Relaxed structures from a DFT study of the reaction O-GaMe2* + H2O → O-GaMe(OH)* + CH4 (co-reactant's ligand exchange; following O-H* + GaMe3 → O-GaMe2* + CH4; the grafted Ga is bonded to one O and one OH of the surface) on α-cristobalite SiO2(101) with 4.9 single silanols per nm²

They can include metastable forms and reference structures, such as a clean host or a free molecule. Learned potentials proposed many of the starting structures, and made any amorphous part.

A slab (C2GaH21O64Si32), relaxed in r2SCAN+rVV10 with the first 40 atoms held:
120
Lattice="12.8567 0 0 -2.0524 12.6918 0 0 0 22.5" pbc="T T F"
H 7.08 2.814 6
H 3.353 5.987 6
H -0.375 9.16 6
H 8.755 12.333 6
H 1.73 0.184 6.474
H 10.859 3.357 6.474
H 7.132 6.53 6.474
H 3.405 9.703 6.474
O 5.86 1.102 7.332
O 2.133 4.275 7.332
O 11.262 7.448 7.332
O 7.535 10.621 7.332
Si 6.589 2.542 7.355
Si 2.862 5.715 7.355
Si -0.866 8.888 7.355
Si 8.264 12.061 7.355
Si 2.254 0.295 7.843
O 9.267 0.518 7.774
Si 11.383 3.467 7.843
O 5.539 3.691 7.774
Si 7.656 6.64 7.843
O 1.812 6.864 7.774
Si 3.929 9.813 7.843
O 10.941 10.037 7.774
O 0 2.816 7.898
O 9.129 5.989 7.898
O 5.402 9.162 7.898
O 1.675 12.335 7.898
Si 5.232 0.017 8.345
O 2.383 1.84 8.29
Si 1.505 3.19 8.345
O 11.512 5.013 8.29
Si 10.634 6.363 8.345
O 7.785 8.186 8.29
Si 6.907 9.536 8.345
O 4.058 11.358 8.29
O 7.806 2.577 8.414
O 4.078 5.75 8.414
O 0.351 8.923 8.414
O 9.481 12.096 8.414
Si 9.104 1.719 8.855
O 10.407 2.674 8.865
Si 5.377 4.892 8.857
O 6.681 5.846 8.864
Si 1.651 8.068 8.858
O 2.956 9.018 8.862
Si 10.78 11.238 8.855
O -0.776 12.195 8.862
O 5.259 0.654 9.824
O 1.515 3.831 9.823
O 10.643 6.994 9.829
O 6.947 10.181 9.817
O 8.906 1.152 10.359
O 5.178 4.341 10.365
O 1.46 7.528 10.37
O 10.58 10.669 10.353
Si 4.545 0.408 11.246
O 0.02 2.194 11.238
O 5.462 8.502 11.195
Si 6.245 9.921 11.235
O 1.695 11.697 11.208
Si 0.825 3.602 11.257
O 9.171 5.342 11.254
Si 9.96 6.76 11.266
O 5.21 11.126 11.534
O 3.555 1.644 11.553
O -0.176 4.827 11.58
O 8.943 7.974 11.588
Si 9.351 1.354 11.905
Si 5.614 4.544 11.914
Si 1.896 7.764 11.916
Si 11.042 10.887 11.894
O 10.826 0.77 12.175
O 7.089 3.954 12.18
O 3.372 7.165 12.185
O -0.35 10.287 12.159
O 9.436 2.916 12.3
O 5.715 6.109 12.31
O 2.004 9.319 12.319
O -1.716 12.458 12.26
O 5.711 0.416 12.383
Si 12.378 1.15 12.384
O 1.981 3.611 12.387
Si 8.641 4.317 12.401
O 11.112 6.787 12.401
Si 4.927 7.513 12.374
O 7.381 9.956 12.385
Si 1.19 10.724 12.43
Si 3.297 2.73 12.728
Si -0.411 5.934 12.743
Si 8.711 9.098 12.735
Si 4.975 12.235 12.683
O 8.298 0.527 12.83
O 4.56 3.738 12.844
O 0.844 6.948 12.842
O 9.972 10.102 12.829
O -0.23 1.842 13.84
O 5.209 8.279 13.794
O 1.463 11.497 13.799
O 8.886 5.013 13.856
O 2.934 1.946 14.106
H 6.117 8.206 14.126
O 8.349 8.368 14.148
H 4.95 10.464 14.075
O 4.642 11.388 14.073
H 3.228 1.025 14.173
H 0.683 1.801 14.161
H 9.794 4.974 14.186
O -0.747 5.186 14.151
H -0.395 4.298 14.278
H 8.714 7.49 14.303
H 2.65 8.785 15.01
Ga 2.708 11.328 15.191
H 5.296 1.129 15.398
C 2.828 9.492 15.819
C 4.968 0.349 16.088
H 3.802 9.272 16.259
H 4.034 0.68 16.545
H 2.071 9.327 16.589
H 5.716 0.261 16.877

A slab (C2GaH21O64Si32), relaxed in r2SCAN+rVV10 with the first 40 atoms held:
120
Lattice="12.8567 0 0 -2.0524 12.6918 0 0 0 22.5" pbc="T T F"
H 7.08 2.814 6
H 3.353 5.987 6
H -0.375 9.16 6
H 8.755 12.333 6
H 1.73 0.184 6.474
H 10.859 3.357 6.474
H 7.132 6.53 6.474
H 3.405 9.703 6.474
O 5.86 1.102 7.332
O 2.133 4.275 7.332
O 11.262 7.448 7.332
O 7.535 10.621 7.332
Si 6.589 2.542 7.355
Si 2.862 5.715 7.355
Si -0.866 8.888 7.355
Si 8.264 12.061 7.355
Si 2.254 0.295 7.843
O 9.267 0.518 7.774
Si 11.383 3.467 7.843
O 5.539 3.691 7.774
Si 7.656 6.64 7.843
O 1.812 6.864 7.774
Si 3.929 9.813 7.843
O 10.941 10.037 7.774
O 0 2.816 7.898
O 9.129 5.989 7.898
O 5.402 9.162 7.898
O 1.675 12.335 7.898
Si 5.232 0.017 8.345
O 2.383 1.84 8.29
Si 1.505 3.19 8.345
O 11.512 5.013 8.29
Si 10.634 6.363 8.345
O 7.785 8.186 8.29
Si 6.907 9.536 8.345
O 4.058 11.358 8.29
O 7.806 2.577 8.414
O 4.078 5.75 8.414
O 0.351 8.923 8.414
O 9.481 12.096 8.414
Si 9.102 1.716 8.862
O 10.406 2.672 8.862
Si 5.378 4.893 8.852
O 6.68 5.849 8.864
Si 1.654 8.066 8.855
O 2.953 9.023 8.862
Si 10.779 11.239 8.855
O -0.776 12.194 8.863
O 5.243 0.684 9.808
O 1.506 3.826 9.828
O 10.66 6.998 9.824
O 6.925 10.181 9.818
O 8.898 1.158 10.366
O 5.179 4.34 10.358
O 1.5 7.497 10.364
O 10.585 10.672 10.357
Si 4.547 0.467 11.241
O 9.154 5.367 11.242
Si 9.95 6.779 11.248
O 5.393 8.592 11.247
Si 6.209 10.002 11.245
O 1.668 11.761 11.204
O -0.015 2.22 11.258
Si 0.807 3.617 11.263
O 3.542 1.698 11.545
O 8.94 8.009 11.525
O 5.217 11.231 11.523
O -0.179 4.86 11.573
Si 9.309 1.366 11.924
Si 5.611 4.576 11.9
Si 1.896 7.771 11.912
Si 11.015 10.909 11.903
O 10.79 0.784 12.195
O 7.079 3.991 12.193
O 1.996 9.347 12.231
O -0.366 10.336 12.195
O 9.424 2.94 12.287
O 5.718 6.155 12.251
O 3.365 7.205 12.29
O -1.753 12.479 12.262
O 5.69 0.477 12.374
Si 12.337 1.172 12.398
O 1.956 3.629 12.403
Si 8.636 4.339 12.395
O 11.089 6.811 12.397
Si 4.928 7.547 12.39
O 7.371 9.981 12.375
Si 1.184 10.736 12.369
Si 3.295 2.776 12.729
Si -0.429 5.963 12.736
Si 8.69 9.105 12.694
O 4.539 3.809 12.836
O 0.82 6.989 12.833
O 9.957 10.1 12.83
Si 4.929 12.253 12.769
O 8.257 0.577 12.864
O 8.893 5.052 13.843
O 1.473 11.441 13.809
O -0.26 1.852 13.857
O 5.338 8.226 13.852
H 6.297 8.158 14.044
O 2.973 2.008 14.127
O -0.762 5.22 14.145
O 8.305 8.301 14.066
H 2.41 11.426 14.075
O 4.535 11.432 14.071
H 3.322 1.115 14.236
H 0.649 1.8 14.182
H 9.798 4.994 14.18
H 8.691 7.425 14.194
H -0.385 4.346 14.294
H 2.496 8.923 14.889
Ga 4.8 9.969 15.202
H 7.266 10.563 15.396
C 3.074 9.261 15.749
C 6.528 10.133 16.073
H 2.483 10.016 16.27
H 3.213 8.414 16.421
H 6.909 9.181 16.444
H 6.42 10.808 16.925

A slab (C2GaH21O64Si32), relaxed in r2SCAN+rVV10 with the first 40 atoms held:
120
Lattice="12.8567 0 0 -2.0524 12.6918 0 0 0 22.5" pbc="T T F"
H 7.08 2.814 6
H 3.353 5.987 6
H -0.375 9.16 6
H 8.755 12.333 6
H 1.73 0.184 6.474
H 10.859 3.357 6.474
H 7.132 6.53 6.474
H 3.405 9.703 6.474
O 5.86 1.102 7.332
O 2.133 4.275 7.332
O 11.262 7.448 7.332
O 7.535 10.621 7.332
Si 6.589 2.542 7.355
Si 2.862 5.715 7.355
Si -0.866 8.888 7.355
Si 8.264 12.061 7.355
Si 2.254 0.295 7.843
O 9.267 0.518 7.774
Si 11.383 3.467 7.843
O 5.539 3.691 7.774
Si 7.656 6.64 7.843
O 1.812 6.864 7.774
Si 3.929 9.813 7.843
O 10.941 10.037 7.774
O 0 2.816 7.898
O 9.129 5.989 7.898
O 5.402 9.162 7.898
O 1.675 12.335 7.898
Si 5.232 0.017 8.345
O 2.383 1.84 8.29
Si 1.505 3.19 8.345
O 11.512 5.013 8.29
Si 10.634 6.363 8.345
O 7.785 8.186 8.29
Si 6.907 9.536 8.345
O 4.058 11.358 8.29
O 7.806 2.577 8.414
O 4.078 5.75 8.414
O 0.351 8.923 8.414
O 9.481 12.096 8.414
Si 9.105 1.719 8.856
O 10.407 2.674 8.865
Si 5.376 4.893 8.858
O 6.681 5.845 8.865
Si 1.646 8.067 8.852
O 2.958 9.012 8.865
Si 10.782 11.238 8.852
O -0.775 12.197 8.861
O 5.267 0.651 9.826
O 1.529 3.838 9.819
O 10.64 6.995 9.829
O 6.962 10.149 9.833
O 10.601 10.668 10.349
O 8.912 1.153 10.362
O 5.17 4.353 10.371
O 1.402 7.521 10.352
O 0.043 2.179 11.212
O 5.496 8.48 11.247
O 1.765 11.642 11.207
Si 4.578 0.373 11.254
Si 0.843 3.587 11.25
O 9.188 5.333 11.257
Si 9.974 6.754 11.275
Si 6.3 9.888 11.273
O 3.562 1.584 11.581
O -0.165 4.799 11.586
O 8.962 7.963 11.621
O 5.265 11.1 11.563
Si 9.377 1.352 11.903
Si 5.615 4.525 11.921
Si 1.885 7.712 11.885
Si 11.082 10.891 11.882
O 3.356 7.06 12.045
O -0.31 10.278 12.137
O 10.854 0.764 12.156
O 7.098 3.94 12.152
O -1.667 12.464 12.243
O 9.452 2.912 12.306
O 2.032 9.256 12.325
O 5.751 0.394 12.383
Si 12.406 1.143 12.365
O 2.004 3.583 12.377
Si 8.645 4.308 12.397
O 5.693 6.079 12.376
O 11.138 6.766 12.396
Si 4.881 7.472 12.353
O 7.424 9.908 12.428
Si 1.236 10.675 12.423
Si 3.307 2.693 12.733
Si 5.02 12.222 12.692
O 8.335 0.522 12.839
O 4.579 3.69 12.845
Si -0.402 5.901 12.751
O 0.864 6.905 12.849
Si 8.784 9.085 12.786
O 10.009 10.136 12.822
O -0.207 1.846 13.818
O 5.046 8.303 13.755
O 1.514 11.44 13.796
O 8.842 5.005 13.857
H 0.704 1.802 14.143
O 2.93 1.936 14.123
H 5.026 10.472 14.094
O 4.686 11.384 14.092
H 3.235 1.021 14.211
H 9.748 5.038 14.192
O -0.738 5.152 14.156
O 8.665 8.393 14.241
H -0.429 4.244 14.261
H 8.48 7.449 14.271
H 4.708 7.909 14.563
H 2.67 8.78 15.067
Ga 2.764 11.322 15.177
H 5.332 1.125 15.373
C 2.886 9.497 15.86
C 5.003 0.35 16.067
H 3.866 9.291 16.296
H 4.066 0.681 16.518
H 2.144 9.352 16.647
H 5.748 0.271 16.86

A slab (C2GaH21O64Si32), relaxed in r2SCAN+rVV10 with the first 40 atoms held:
120
Lattice="12.8567 0 0 -2.0524 12.6918 0 0 0 22.5" pbc="T T F"
H 7.08 2.814 6
H 3.353 5.987 6
H -0.375 9.16 6
H 8.755 12.333 6
H 1.73 0.184 6.474
H 10.859 3.357 6.474
H 7.132 6.53 6.474
H 3.405 9.703 6.474
O 5.86 1.102 7.332
O 2.133 4.275 7.332
O 11.262 7.448 7.332
O 7.535 10.621 7.332
Si 6.589 2.542 7.355
Si 2.862 5.715 7.355
Si -0.866 8.888 7.355
Si 8.264 12.061 7.355
Si 2.254 0.294 7.843
O 9.266 0.518 7.774
Si 11.383 3.467 7.843
O 5.539 3.691 7.774
Si 7.656 6.64 7.843
O 1.812 6.864 7.774
Si 3.929 9.813 7.843
O 10.942 10.037 7.774
O 0 2.816 7.898
O 9.129 5.989 7.898
O 5.402 9.162 7.898
O 1.675 12.335 7.898
Si 5.232 0.017 8.345
O 2.383 1.84 8.29
Si 1.505 3.19 8.345
O 11.512 5.013 8.29
Si 10.634 6.363 8.345
O 7.785 8.186 8.29
Si 6.907 9.536 8.345
O 4.058 11.358 8.29
O 7.806 2.577 8.414
O 4.078 5.75 8.414
O 0.351 8.923 8.414
O 9.48 12.096 8.414
Si 9.105 1.718 8.855
O 10.407 2.674 8.865
Si 5.377 4.892 8.857
O 6.681 5.846 8.864
Si 1.651 8.068 8.857
O 2.956 9.018 8.862
Si 10.78 11.237 8.854
O -0.777 12.195 8.862
O 5.254 0.657 9.824
O 1.511 3.835 9.821
O 10.642 6.996 9.828
O 6.947 10.183 9.817
O 8.911 1.146 10.358
O 5.182 4.337 10.364
O 1.462 7.525 10.368
O 10.583 10.662 10.35
O 0.018 2.204 11.246
O 5.463 8.509 11.198
Si 6.247 9.926 11.236
O 1.698 11.701 11.213
Si 4.544 0.413 11.25
Si 0.822 3.611 11.257
O 9.17 5.351 11.26
Si 9.959 6.768 11.267
O 5.214 11.133 11.537
O 3.555 1.649 11.566
O -0.176 4.838 11.58
O 8.945 7.984 11.588
Si 9.36 1.355 11.902
Si 5.622 4.545 11.911
Si 1.903 7.763 11.912
Si 11.05 10.886 11.888
O 10.832 0.768 12.18
O 7.095 3.951 12.181
O 3.378 7.159 12.18
O -0.343 10.283 12.155
O -1.705 12.46 12.238
O 9.446 2.919 12.287
O 5.727 6.111 12.298
O 2.015 9.319 12.31
O 5.714 0.423 12.384
Si 12.385 1.148 12.385
O 1.983 3.627 12.383
Si 8.647 4.316 12.402
O 11.113 6.798 12.401
Si 4.932 7.511 12.371
O 7.383 9.963 12.387
Si 1.196 10.721 12.43
Si 3.296 2.747 12.73
Si -0.41 5.946 12.742
Si 8.715 9.108 12.736
Si 4.979 12.244 12.684
O 8.302 0.535 12.83
O 4.565 3.747 12.843
O 0.849 6.954 12.841
O 9.977 10.111 12.827
O -0.213 1.82 13.847
O 5.213 8.267 13.797
O 1.469 11.482 13.804
O 8.894 4.999 13.861
O 2.917 1.987 14.117
H 6.119 8.19 14.132
H 4.966 10.483 14.09
O 4.646 11.402 14.078
H 3.273 1.097 14.246
H 0.706 1.789 14.154
H 9.805 4.963 14.185
O -0.756 5.205 14.152
O 8.353 8.383 14.15
H -0.356 4.345 14.318
H 8.747 7.522 14.327
H 2.821 8.801 15.026
Ga 2.715 11.343 15.19
H 5.315 1.148 15.361
C 2.845 9.518 15.846
C 4.972 0.382 16.059
H 3.756 9.351 16.422
H 4.04 0.729 16.509
H 1.994 9.313 16.499
H 5.715 0.303 16.855

A slab (C2GaH23O65Si32), relaxed in r2SCAN+rVV10 with the first 40 atoms held:
123
Lattice="12.8567 0 0 -2.0524 12.6918 0 0 0 25" pbc="T T F"
H 7.08 2.814 6
H 3.353 5.987 6
H -0.375 9.16 6
H 8.755 12.333 6
H 1.73 0.184 6.474
H 10.859 3.357 6.474
H 7.132 6.53 6.474
H 3.405 9.703 6.474
O 5.86 1.102 7.332
O 2.133 4.275 7.332
O 11.262 7.448 7.332
O 7.535 10.621 7.332
Si 6.589 2.542 7.355
Si 2.862 5.715 7.355
Si -0.866 8.888 7.355
Si 8.264 12.061 7.355
Si 2.254 0.294 7.843
O 9.266 0.518 7.774
Si 11.383 3.467 7.843
O 5.539 3.691 7.774
Si 7.656 6.64 7.843
O 1.812 6.864 7.774
Si 3.929 9.813 7.843
O 10.942 10.037 7.774
O 0 2.816 7.898
O 9.129 5.989 7.898
O 5.402 9.162 7.898
O 1.675 12.335 7.898
Si 5.232 0.017 8.345
O 2.383 1.84 8.29
Si 1.505 3.19 8.345
O 11.512 5.013 8.29
Si 10.634 6.363 8.345
O 7.785 8.186 8.29
Si 6.907 9.536 8.345
O 4.058 11.358 8.29
O 7.806 2.577 8.414
O 4.078 5.75 8.414
O 0.351 8.923 8.414
O 9.48 12.096 8.414
Si 9.109 1.723 8.844
O 10.408 2.679 8.864
Si 5.377 4.89 8.856
O 6.678 5.848 8.864
Si 1.647 8.067 8.854
O 2.958 9.013 8.865
Si 10.776 11.237 8.852
O -0.775 12.189 8.865
O 5.288 0.632 9.834
O 1.543 3.832 9.823
O 10.669 7.011 9.819
O 6.897 10.15 9.843
O 8.946 1.15 10.345
O 10.533 10.667 10.342
O 5.19 4.313 10.356
O 1.421 7.516 10.355
O 0.143 2.111 11.216
O 9.177 5.353 11.197
O 1.811 11.606 11.218
Si 4.612 0.342 11.269
Si 0.897 3.545 11.267
Si 9.993 6.752 11.253
Si 6.286 9.921 11.317
O 5.506 8.501 11.353
O 3.583 1.547 11.583
O -0.15 4.723 11.621
O 8.986 7.961 11.602
O 5.28 11.131 11.694
Si 9.457 1.398 11.859
Si 5.662 4.484 11.897
Si 1.902 7.688 11.891
Si 11.086 10.828 11.857
O -0.305 10.183 11.97
O 10.911 0.764 12.126
O 7.151 3.902 12.125
O 3.376 7.05 12.062
O 9.568 2.964 12.225
Si 8.691 4.314 12.346
O 5.747 6.047 12.307
O -1.641 12.386 12.27
O 5.767 0.385 12.413
Si 12.471 1.091 12.366
O 2.06 3.554 12.391
O 11.147 6.723 12.384
Si 4.902 7.417 12.398
O 2.029 9.224 12.365
O 7.476 9.959 12.411
Si 1.202 10.634 12.389
Si 3.363 2.655 12.744
O 8.393 0.649 12.819
O 4.638 3.652 12.835
Si -0.392 5.859 12.75
O 0.879 6.853 12.832
Si 8.782 9.071 12.765
O 10.065 10.05 12.848
Si 5.09 12.325 12.767
O -0.155 1.787 13.824
O 8.916 5.008 13.806
O 1.32 11.399 13.777
O 4.961 8.029 13.914
O 3.022 1.89 14.139
H 9.821 4.968 14.147
H 3.284 0.957 14.192
H 0.754 1.748 14.157
O -0.747 5.146 14.172
O 8.447 8.343 14.18
H -0.396 4.26 14.316
H 8.746 7.433 14.29
H 5.839 8.149 14.297
O 4.975 11.72 14.291
H 0.61 8.29 14.927
H 3.535 9.089 14.865
H 5.725 11.919 14.858
H 3.913 10.581 14.983
H -0.754 9.311 15.375
O 3.314 9.897 15.357
Ga 1.399 10.646 15.511
C 0.278 9.056 15.628
H 4.637 0.039 16.353
H 0.283 8.628 16.631
C 1.734 12.145 16.712
H 2.924 0.12 16.76
H 1.955 11.812 17.727

A slab (C2GaH23O65Si32), relaxed in r2SCAN+rVV10 with the first 40 atoms held:
123
Lattice="12.8567 0 0 -2.0524 12.6918 0 0 0 25" pbc="T T F"
H 7.08 2.814 6
H 3.353 5.987 6
H -0.375 9.16 6
H 8.755 12.333 6
H 1.73 0.184 6.474
H 10.859 3.357 6.474
H 7.132 6.53 6.474
H 3.405 9.703 6.474
O 5.86 1.102 7.332
O 2.133 4.275 7.332
O 11.262 7.448 7.332
O 7.535 10.621 7.332
Si 6.589 2.542 7.355
Si 2.862 5.715 7.355
Si -0.866 8.888 7.355
Si 8.264 12.061 7.355
Si 2.254 0.294 7.843
O 9.266 0.518 7.774
Si 11.383 3.467 7.843
O 5.539 3.691 7.774
Si 7.656 6.64 7.843
O 1.812 6.864 7.774
Si 3.929 9.813 7.843
O 10.942 10.037 7.774
O 0 2.816 7.898
O 9.129 5.989 7.898
O 5.402 9.162 7.898
O 1.675 12.335 7.898
Si 5.232 0.017 8.345
O 2.383 1.84 8.29
Si 1.505 3.19 8.345
O 11.512 5.013 8.29
Si 10.634 6.363 8.345
O 7.785 8.186 8.29
Si 6.907 9.536 8.345
O 4.058 11.358 8.29
O 7.806 2.577 8.414
O 4.078 5.75 8.414
O 0.351 8.923 8.414
O 9.48 12.096 8.414
Si 9.103 1.72 8.846
Si 10.773 11.237 8.85
O 10.409 2.671 8.866
Si 5.379 4.893 8.856
O 6.682 5.847 8.864
Si 1.65 8.069 8.863
O 2.958 9.016 8.862
O -0.776 12.188 8.867
O 5.306 0.643 9.824
O 10.671 7.002 9.824
O 6.931 10.178 9.824
O 1.531 3.78 9.851
O 8.88 1.144 10.337
O 10.498 10.671 10.336
O 5.197 4.337 10.365
O 1.464 7.549 10.384
Si 4.609 0.357 11.246
O 9.26 5.283 11.214
O 5.525 8.462 11.225
O 1.773 11.64 11.174
O 0.075 2.14 11.318
Si 0.906 3.532 11.317
Si 10.014 6.716 11.262
Si 6.286 9.891 11.268
O 3.596 1.583 11.534
O 8.966 7.891 11.614
O 5.244 11.067 11.642
O -0.078 4.764 11.664
Si 9.391 1.321 11.859
Si 5.68 4.519 11.902
Si 1.925 7.763 11.928
O -0.337 10.185 11.927
Si 11.045 10.811 11.851
O 10.85 0.661 12.034
O 7.165 3.931 12.125
O 3.403 7.151 12.153
O 9.531 2.876 12.272
O 5.751 6.074 12.332
O -1.699 12.362 12.309
O 5.755 0.369 12.397
Si 12.378 1.05 12.38
O 2.073 3.499 12.44
Si 8.72 4.269 12.365
O 11.171 6.738 12.389
Si 4.957 7.478 12.39
O 2.015 9.31 12.38
O 7.455 9.915 12.384
Si 1.15 10.69 12.354
Si 3.423 2.652 12.738
Si 5.04 12.227 12.748
O 8.344 0.549 12.819
O 4.659 3.686 12.84
Si -0.351 5.909 12.775
Si 8.755 9.026 12.752
O 10.043 9.999 12.835
O 0.895 6.932 12.864
O 1.164 11.534 13.7
O 12.55 1.739 13.848
O 8.952 4.97 13.82
O 5.185 8.22 13.829
H 3.022 0.88 13.946
O 3.321 1.792 14.125
H 9.859 4.934 14.157
O -0.713 5.216 14.206
H 6.088 8.185 14.175
O 8.392 8.316 14.172
O 4.831 11.552 14.227
H 8.723 7.421 14.313
H 4.86 10.586 14.264
H -0.257 4.399 14.428
H -0.174 1.158 14.601
H 3.576 12.292 15.244
H 4.584 0.766 15.293
H 2.985 9.362 15.293
Ga 1.278 11.245 15.557
O 2.798 12.633 15.739
H 1.441 8.73 15.841
H -1.174 11.737 15.944
H 1.82 0.55 16.031
C 2.148 9.553 15.967
C -0.254 12.189 16.324
H 2.514 9.525 16.994
H -0.281 12.142 17.412

A slab (C2GaH23O65Si32), relaxed in r2SCAN+rVV10 with the first 40 atoms held:
123
Lattice="12.8567 0 0 -2.0524 12.6918 0 0 0 25" pbc="T T F"
H 7.08 2.814 6
H 3.353 5.987 6
H -0.375 9.16 6
H 8.755 12.333 6
H 1.73 0.184 6.474
H 10.859 3.357 6.474
H 7.132 6.53 6.474
H 3.405 9.703 6.474
O 5.86 1.102 7.332
O 2.133 4.275 7.332
O 11.262 7.448 7.332
O 7.535 10.621 7.332
Si 6.589 2.542 7.355
Si 2.862 5.715 7.355
Si -0.866 8.888 7.355
Si 8.264 12.061 7.355
Si 2.254 0.294 7.843
O 9.266 0.518 7.774
Si 11.383 3.467 7.843
O 5.539 3.691 7.774
Si 7.656 6.64 7.843
O 1.812 6.864 7.774
Si 3.929 9.813 7.843
O 10.942 10.037 7.774
O 0 2.816 7.898
O 9.129 5.989 7.898
O 5.402 9.162 7.898
O 1.675 12.335 7.898
Si 5.232 0.017 8.345
O 2.383 1.84 8.29
Si 1.505 3.19 8.345
O 11.512 5.013 8.29
Si 10.634 6.363 8.345
O 7.785 8.186 8.29
Si 6.907 9.536 8.345
O 4.058 11.358 8.29
O 7.806 2.577 8.414
O 4.078 5.75 8.414
O 0.351 8.923 8.414
O 9.48 12.096 8.414
Si 9.104 1.719 8.849
Si 5.382 4.896 8.845
O 10.409 2.671 8.866
O 6.682 5.851 8.863
Si 1.649 8.065 8.858
O 2.955 9.017 8.863
Si 10.773 11.236 8.851
O -0.777 12.189 8.867
O 5.242 0.647 9.836
O 1.542 3.785 9.847
O 10.683 7.008 9.82
O 6.938 10.186 9.821
O 8.892 1.147 10.345
O 5.217 4.329 10.347
O 10.506 10.662 10.334
O 1.467 7.48 10.354
O 9.313 5.26 11.204
O 5.52 8.482 11.21
O 1.809 11.617 11.236
Si 4.622 0.343 11.299
O 0.149 2.093 11.311
Si 0.919 3.516 11.307
Si 10.043 6.705 11.261
Si 6.306 9.895 11.269
O 8.977 7.86 11.623
O 3.613 1.543 11.719
O -0.114 4.707 11.654
O 5.277 11.073 11.666
Si 11.082 10.772 11.842
Si 9.435 1.31 11.86
Si 5.741 4.545 11.862
Si 1.96 7.677 11.888
O -0.304 10.132 11.884
O 10.899 0.656 12.006
O 7.207 3.918 12.091
O 3.444 7.062 12.093
O 9.574 2.864 12.284
O 5.848 6.102 12.271
O 2.062 9.224 12.306
O -1.661 12.318 12.316
O 5.815 0.388 12.398
Si 12.431 1.013 12.375
O 2.093 3.549 12.426
Si 8.76 4.255 12.354
O 11.208 6.734 12.382
Si 4.979 7.462 12.354
O 7.482 9.894 12.378
Si 1.185 10.596 12.36
O 8.405 0.536 12.837
Si 3.451 2.742 12.776
O 4.694 3.768 12.813
Si -0.338 5.866 12.762
O 0.943 6.844 12.841
Si 8.778 9.004 12.753
O 10.078 9.961 12.828
Si 5.084 12.233 12.771
O -0.273 1.7 13.847
O 8.968 4.968 13.808
O 5.163 8.176 13.812
O 1.212 11.308 13.757
H 9.871 4.939 14.154
O -0.703 5.171 14.194
H 6.062 8.168 14.166
O 8.415 8.301 14.178
O 3.347 2.087 14.278
H -0.348 4.289 14.347
H 8.723 7.397 14.306
H 4.81 10.616 14.293
O 4.849 11.58 14.254
H 0.016 1.126 14.565
H 4.389 0.754 15.02
H 3.276 2.721 14.997
H 3.464 12.373 15.193
O 4.723 0.061 15.625
Ga 1.189 11.314 15.606
H 1.722 0.627 15.69
H 2.885 9.417 15.687
H -1.287 11.82 15.722
C -0.407 12.323 16.133
C 2.082 9.749 16.35
H 1.381 8.919 16.453
H -0.544 12.425 17.209
H 2.506 9.951 17.335

A slab (C2GaH23O65Si32), relaxed in r2SCAN+rVV10 with the first 40 atoms held:
123
Lattice="12.8567 0 0 -2.0524 12.6918 0 0 0 25" pbc="T T F"
H 7.08 2.814 6
H 3.353 5.987 6
H -0.375 9.16 6
H 8.755 12.333 6
H 1.73 0.184 6.474
H 10.859 3.357 6.474
H 7.132 6.53 6.474
H 3.405 9.703 6.474
O 5.86 1.102 7.332
O 2.133 4.275 7.332
O 11.262 7.448 7.332
O 7.535 10.621 7.332
Si 6.589 2.542 7.355
Si 2.862 5.715 7.355
Si -0.866 8.888 7.355
Si 8.264 12.061 7.355
Si 2.254 0.294 7.843
O 9.266 0.518 7.774
Si 11.383 3.467 7.843
O 5.539 3.691 7.774
Si 7.656 6.64 7.843
O 1.812 6.864 7.774
Si 3.929 9.813 7.843
O 10.942 10.037 7.774
O 0 2.816 7.898
O 9.129 5.989 7.898
O 5.402 9.162 7.898
O 1.675 12.335 7.898
Si 5.232 0.017 8.345
O 2.383 1.84 8.29
Si 1.505 3.19 8.345
O 11.512 5.013 8.29
Si 10.634 6.363 8.345
O 7.785 8.186 8.29
Si 6.907 9.536 8.345
O 4.058 11.358 8.29
O 7.806 2.577 8.414
O 4.078 5.75 8.414
O 0.351 8.923 8.414
O 9.48 12.096 8.414
Si 1.646 8.067 8.85
Si 9.106 1.719 8.855
O 10.407 2.675 8.864
Si 5.376 4.89 8.853
O 6.678 5.849 8.866
O 2.959 9.01 8.866
Si 10.784 11.239 8.852
O -0.776 12.199 8.862
O 5.268 0.67 9.817
O 1.536 3.846 9.814
O 10.65 7.003 9.826
O 6.908 10.142 9.843
O 5.182 4.307 10.349
O 1.403 7.508 10.345
O 10.616 10.664 10.35
O 8.929 1.151 10.361
O 0.084 2.168 11.209
O 9.203 5.335 11.239
O 1.832 11.626 11.194
Si 4.603 0.379 11.256
Si 0.868 3.583 11.251
Si 9.997 6.747 11.274
Si 6.304 9.919 11.32
O 5.53 8.497 11.377
O 3.556 1.561 11.6
O -0.152 4.783 11.596
O 8.986 7.952 11.642
O 5.284 11.122 11.671
Si 9.421 1.36 11.892
Si 5.656 4.481 11.887
Si 1.909 7.688 11.868
Si -1.715 10.884 11.87
O 3.374 7.016 12.014
O 10.893 0.752 12.136
O 7.14 3.895 12.116
O -0.248 10.273 12.101
O -1.624 12.453 12.238
O 9.526 2.925 12.277
O 5.749 6.042 12.295
O 2.082 9.228 12.309
O 5.778 0.442 12.374
Si 12.444 1.129 12.358
O 2.036 3.594 12.368
Si 8.678 4.295 12.373
O 11.159 6.757 12.395
Si 4.893 7.402 12.38
O 7.503 9.968 12.403
Si 1.301 10.658 12.407
Si 3.329 2.695 12.735
O 4.622 3.666 12.829
Si -0.38 5.892 12.755
O 0.889 6.893 12.845
Si 8.831 9.109 12.765
O 10.091 10.11 12.826
Si 5.039 12.29 12.763
O 8.379 0.57 12.851
O -0.174 1.826 13.814
O 8.865 4.993 13.835
O 1.583 11.41 13.78
O 4.998 8.011 13.895
H 0.738 1.786 14.139
O 2.928 1.998 14.149
H 9.764 4.985 14.189
O -0.717 5.157 14.167
O 8.62 8.469 14.245
O 4.699 11.621 14.222
H -0.391 4.257 14.287
H 8.577 7.51 14.321
H 3.347 1.157 14.37
H 4.219 7.957 14.46
H 5.406 11.031 14.663
H 6.007 9.161 14.835
H 2.56 8.802 15.077
Ga 2.807 11.331 15.185
O 6.272 9.954 15.34
H 7.234 9.951 15.286
H 5.191 1.151 15.588
C 2.917 9.492 15.847
C 4.827 0.313 16.187
H 3.92 9.224 16.181
H 3.829 0.559 16.556
H 2.25 9.378 16.704
H 5.484 0.228 17.054
